Relaxed structures from a DFT study of these cases:
- a Si dangling bond (backed by three C) with P in place of the Si near the interface of SiO2 on the polar faces of 4H-SiC
- a Si dangling bond (backed by three C) near the interface of SiO2 on the polar faces of 4H-SiC

They can include metastable forms and reference structures, such as a clean host or a free molecule. Learned potentials proposed many of the starting structures, and made any amorphous part.

A periodic cell (C91H7O63PSi119), relaxed in HSE06:
281
Lattice="11.0972 0 0 -0.4268 11.089 0 -0.8096 0.6209 25.9901" pbc="T T T"
C 4.059 4.634 0.512
C 3.167 7.625 0.637
C 7.965 1.047 0.744
C 4.936 1.633 0.66
C 0.97 5.3 0.734
C 6.155 6.863 0.713
C 8.272 9.032 0.712
C 10.851 0.114 0.78
C 1.888 2.381 0.774
C 10.015 3.052 0.804
C 7.033 3.89 0.79
C 9.185 6.068 0.816
C 0.183 8.29 0.816
C 5.306 9.817 0.792
C 2.319 10.561 0.773
Si 3.629 2.898 1.244
Si 2.752 5.852 1.181
Si 5.736 5.129 1.302
Si 4.876 8.086 1.341
Si 7.035 10.327 1.283
Si 1.46 0.662 1.394
Si 6.598 2.176 1.363
Si 0.608 3.579 1.398
Si 8.738 4.32 1.402
Si -0.225 6.585 1.447
Si 7.854 7.322 1.357
Si 1.895 8.819 1.355
Si 9.981 9.5 1.388
Si 4.035 11.043 1.373
Si 9.634 1.365 1.512
C 2.753 5.843 3.131
C 6.596 2.151 3.247
C 3.623 2.898 3.17
C 5.729 5.111 3.202
C 7.877 7.319 3.239
C 4.879 8.072 3.224
C 1.907 8.805 3.241
C 7.036 10.313 3.2
C 1.471 0.668 3.271
C 9.604 1.388 3.344
C 0.621 3.609 3.274
C 8.737 4.357 3.272
C -0.219 6.571 3.298
C 10.001 9.521 3.268
C 4.037 11.036 3.25
Si 5.312 3.387 3.849
Si 2.344 4.125 3.828
Si 4.45 6.341 3.828
Si 6.594 8.572 3.84
Si 6.173 0.429 3.869
Si 3.187 1.179 3.863
Si 0.213 1.895 3.929
Si 8.3 2.633 3.898
Si 10.447 4.844 3.899
Si 7.439 5.595 3.859
Si 1.5 7.072 3.856
Si 9.583 7.804 3.894
Si 3.609 9.307 3.871
Si 0.62 10.025 3.887
Si 8.728 10.75 3.906
C 5.316 3.381 5.748
C 2.348 4.125 5.737
C 7.445 5.596 5.75
C 4.457 6.343 5.731
C 1.498 7.073 5.75
C 6.594 8.566 5.738
C 6.173 0.417 5.759
C 3.188 1.173 5.764
C 0.205 1.896 5.801
C 8.3 2.632 5.776
C 10.446 4.849 5.775
C 9.588 7.807 5.774
C 3.611 9.304 5.763
C 0.625 10.029 5.779
C 8.727 10.754 5.785
Si 1.486 0.668 6.407
Si 9.582 1.395 6.389
Si 6.589 2.138 6.381
Si 3.616 2.893 6.389
Si 0.644 3.628 6.383
Si 8.731 4.362 6.377
Si 5.733 5.112 6.363
Si 2.767 5.843 6.384
Si -0.212 6.578 6.372
Si 7.868 7.328 6.365
Si 4.889 8.067 6.372
Si 1.911 8.798 6.391
Si 10.014 9.531 6.402
Si 7.018 10.277 6.399
Si 4.04 11.026 6.394
C 5.732 5.114 8.245
C -0.206 6.583 8.246
C 7.868 7.334 8.24
C 1.484 0.67 8.295
C 9.581 1.392 8.26
C 6.585 2.128 8.262
C 3.618 2.886 8.286
C 0.65 3.629 8.259
C 8.736 4.36 8.253
C 2.764 5.842 8.279
C 4.892 8.065 8.266
C 1.912 8.797 8.279
C 10.016 9.536 8.284
C 7.019 10.281 8.289
C 4.039 11.022 8.289
Si 10.045 3.107 8.85
Si 6.997 3.86 8.838
Si 9.171 6.118 8.828
Si 7.878 0.92 8.918
Si 4.887 1.653 8.941
Si 1.915 2.401 8.925
Si 4.039 4.609 8.917
Si 1.058 5.347 8.909
Si 6.17 6.833 8.89
Si 3.194 7.567 8.914
Si 0.204 8.301 8.901
Si 8.302 9.048 8.905
Si 5.313 9.785 8.922
Si 2.337 10.522 8.918
Si -0.659 11.267 8.909
C 10.057 3.094 10.709
C 6.991 3.852 10.689
C 9.177 6.125 10.676
C 7.882 0.925 10.826
C 1.913 2.408 10.829
C 4.043 4.611 10.82
C 1.057 5.341 10.815
C 6.175 6.833 10.786
C 3.201 7.567 10.815
C 0.2 8.296 10.789
C 8.302 9.047 10.798
C 5.314 9.786 10.824
C 2.332 10.519 10.806
C -0.664 11.275 10.799
C 4.885 1.652 10.867
Si 8.742 4.36 11.094
Si 1.478 0.672 11.406
Si 5.775 5.096 11.387
Si 2.764 5.848 11.445
Si -0.236 6.566 11.403
Si 7.894 7.3 11.387
Si 1.901 8.786 11.418
Si 10.02 9.543 11.396
Si 7.025 10.282 11.438
Si 9.591 1.427 11.453
Si 6.61 2.168 11.451
Si 3.605 2.904 11.496
Si 0.608 3.621 11.454
Si 4.907 8.062 11.461
Si 4.025 10.999 11.477
C 8.755 4.352 12.818
C 1.483 0.666 13.262
C 5.817 5.087 13.267
C 2.76 5.88 13.338
C -0.223 6.55 13.311
C 7.923 7.267 13.283
C 1.876 8.748 13.294
C 10.024 9.557 13.265
C 7.025 10.281 13.326
C 9.587 1.453 13.426
C 6.625 2.185 13.383
C 0.568 3.622 13.403
C 4.926 8.058 13.401
C 4.017 10.98 13.396
C 3.584 2.93 13.454
Si 7.645 5.44 13.794
Si 8.366 2.887 13.872
Si 10.212 4.797 13.855
Si 4.551 6.306 13.917
Si 9.618 7.817 13.855
Si 0.625 10.033 13.888
Si 8.734 10.775 13.928
Si 6.171 0.431 13.962
Si 3.163 1.151 13.959
Si 0.229 1.867 13.988
Si 5.348 3.422 13.961
Si 2.244 4.201 14.034
P 1.447 7.069 14.038
Si 6.675 8.526 13.956
Si 3.559 9.214 14.034
C 8.728 4.407 15.135
O 4.788 6.18 15.543
O 9.548 7.948 15.482
O 0.675 10.211 15.529
O 6.057 0.448 15.575
O 2.949 1.032 15.587
O 0.424 1.652 15.647
O 5.492 3.644 15.592
O 1.987 4.467 15.647
O 6.998 8.559 15.585
O 8.738 10.513 15.557
O 3.333 8.973 15.651
Si 8.49 9.004 16.125
Si 1.528 0.544 16.215
H 8.707 4.444 16.22
Si 5.165 4.933 16.516
O 2.377 6.772 17.019
Si 6.198 0.746 17.142
H 10.382 1.766 17.08
Si 2.367 5.161 17.069
Si 3.038 8.251 17.089
O 7.431 1.766 17.331
O 3.853 4.619 17.4
O 4.865 1.466 17.731
O 6.253 5.285 17.65
O 8.735 8.949 17.694
O 4.487 8.171 17.796
O 6.025 10.396 17.85
O 1.211 11.498 17.816
O 10.001 1.552 17.94
O 2.052 9.1 18.052
O 1.484 4.615 18.311
Si 8.591 2.158 18.383
O 8.694 3.78 18.508
Si 5.537 9.06 18.628
O 8.92 6.483 18.71
Si 8.361 7.989 18.934
Si 1.456 10.319 18.932
O 6.749 8.071 19.029
Si 4.526 2.222 19.127
O 2.967 2.621 19.249
Si 5.854 5.041 19.243
O 5.457 3.488 19.399
Si 8.671 5.074 19.484
Si 1.867 3.73 19.628
O 0.046 10.018 19.649
H 4.808 5.939 19.721
O 8.168 1.461 19.78
O 4.835 9.556 19.982
O 7.196 5.225 20.13
O 0.513 3.026 20.169
O 2.488 10.657 20.156
O 4.929 1.168 20.272
O 9.019 8.598 20.262
O 9.762 4.855 20.646
Si 4.037 10.769 20.662
Si 10.073 9.686 20.812
O 2.426 4.665 20.859
Si 8.669 1.166 21.279
Si -0.523 3.605 21.282
O 9.237 10.976 21.313
O 9.542 2.46 21.732
O 1.056 6.7 21.762
O -0.251 9.008 22.064
O 7.343 0.943 22.204
Si 1.654 5.246 22.167
O 4.512 10.69 22.21
O 0.411 4.22 22.475
Si 0.195 7.635 22.762
Si 5.619 11.529 23.06
O 9.977 6.788 23.224
O 2.536 5.489 23.503
O 5.222 1.566 23.845
O 1.147 7.926 24.045
O 8.835 4.462 24.13
O 4.123 3.7 24.244
O 9.758 2.034 24.34
O 5.072 5.997 24.325
O 3.933 8.188 24.287
O 6.675 8.247 24.305
O 6.163 10.649 24.288
O 2.627 1.586 24.387
O 2.381 10.121 24.353
O 8.709 10.381 24.36
O -0.001 11.25 24.355
Si 9.595 5.877 24.494
Si 3.678 5.174 24.613
Si 4.081 2.204 24.765
Si 5.315 7.517 24.837
Si 2.438 8.566 24.778
Si 7.311 9.678 24.847
Si 1.499 11.326 24.923
Si 9.632 11.631 24.909
Si 8.799 3.122 25.071
O -0.095 5.669 25.313
O 7.449 2.144 25.359
O 8.558 6.764 25.375
H 0.996 3.01 25.67
H 6.254 4.498 25.686
H -0.646 8.866 25.713
H 4.468 10.45 25.69
